Relaxed surfaces of CaNbN2 (R-3m)

Miller indices refer to the conventional cell with roughly a = 3.1 Å, c = 16.5 Å. A slab's termination, or an adsorbate's site, needn't be the most stable one. Unless it was free, the lattice is the bulk crystal's, which may come from another functional.

A (10-14) slab (7 Ca, 14 N and 7 Nb atoms), relaxed in PBEsol:
28
Lattice="3.1477 0 0 0 6.6045 0 0 0 28.8859" pbc="T T F"
Ca 1.574 2.067 7.482
N 0 4.017 7.546
N 0 0.245 7.658
Nb 1.574 5.397 7.837
N 1.574 5.408 9.777
Nb 0 0.41 9.948
N 1.574 1.838 9.889
Ca 0 3.555 9.923
N 0 0.286 12.1
Nb 1.574 1.773 12.119
Ca 1.574 5.103 12.165
N 0 3.294 12.305
N 1.574 1.832 14.341
Ca 0 0 14.443
Nb 0 3.302 14.443
N 1.574 4.773 14.545
N 0 3.311 16.581
Ca 1.574 1.502 16.721
Nb 1.574 4.831 16.767
N 0 6.318 16.786
Nb 0 6.194 18.938
Ca 0 3.049 18.963
N 1.574 4.766 18.997
N 1.574 1.196 19.109
Nb 1.574 1.208 21.048
N 0 6.359 21.228
N 0 2.588 21.34
Ca 1.574 4.537 21.404
